Relaxed crystal structures

FeCo6 (C2/m), relaxed in r2SCAN+rVV10:
{"group": "C2/m", "cell": {"a": 8.395, "b": 3.953, "c": 4.644, "beta": 95.75}, "sites": [["Fe", "2a", 0, 0, 0], ["Co", "4i", 0.1432, 0, 0.5752], ["Co", "4i", 0.2846, 0, 0.1436], ["Co", "4i", 0.4278, 0, 0.7136]]}

FeCo6 (R-3), relaxed in r2SCAN+rVV10:
{"group": "R-3", "cell": {"a": 6.564, "c": 6.081}, "sites": [["Fe", "3a", 0, 0, 0], ["Co", "18f", 0.4294, 0.1412, -0.002]]}

Mn8Co (I4/mmm), relaxed in r2SCAN+rVV10:
{"group": "I4/mmm", "cell": {"a": 9.005, "c": 3.083}, "sites": [["Mn", "8h", 0.3393, 0.3393, 0], ["Mn", "8i", 0.3292, 0, 0], ["Co", "2a", 0, 0, 0]]}

Mn (Im-3m), relaxed in r2SCAN+rVV10:
{"group": "Im-3m", "cell": {"a": 3.089}, "sites": [["Mn", "2a", 0, 0, 0]]}

Mn (Im-3m), relaxed in OFR2:
{"group": "Im-3m", "cell": {"a": 2.796}, "sites": [["Mn", "2a", 0, 0, 0]]}

V7Ge (Pm-3), relaxed in r2SCAN+rVV10:
{"group": "Pm-3", "cell": {"a": 4.729}, "sites": [["V", "1a", 0, 0, 0], ["V", "6f", 0.2445, 0, 0.5], ["Ge", "1b", 0.5, 0.5, 0.5]]}

V7Ge (Im-3m), relaxed in r2SCAN+rVV10:
{"group": "Im-3m", "cell": {"a": 5.946}, "sites": [["Ge", "2a", 0, 0, 0], ["V", "6b", 0, 0.5, 0.5], ["V", "8c", 0.25, 0.25, 0.25]]}

Hf2Fe7 (C2/m), relaxed in r2SCAN+rVV10:
{"group": "C2/m", "cell": {"a": 4.789, "b": 8.371, "c": 6.293, "beta": 105.38}, "sites": [["Hf", "4i", 0.4106, 0, 0.7415], ["Fe", "2a", 0, 0, 0], ["Fe", "4e", 0.25, 0.25, 0], ["Fe", "8j", 0.121, 0.1652, 0.3466]]}

Co3S4 (Fd-3m), relaxed in r2SCAN+rVV10:
{"group": "Fd-3m", "origin": 2, "cell": {"a": 9.415}, "sites": [["Co", "8a", 0.125, 0.125, 0.125], ["Co", "16d", 0.5, 0.5, 0.5], ["S", "32e", 0.2616, 0.2616, 0.2616]]}

V (Im-3m), relaxed in r2SCAN+rVV10:
{"group": "Im-3m", "cell": {"a": 2.975}, "sites": [["V", "2a", 0, 0, 0]]}
